Relaxed crystal structures

In4GeAs2S (I-4), relaxed in r2SCAN+rVV10:
{"group": "I-4", "cell": {"a": 6.094, "c": 11.976}, "sites": [["Ge", "2a", 0, 0, 0], ["As", "2b", 0, 0, 0.5], ["As", "2c", 0, 0.5, 0.25], ["S", "2d", 0, 0.5, 0.75], ["In", "8g", 0.2463, 0.2464, 0.1214]]}
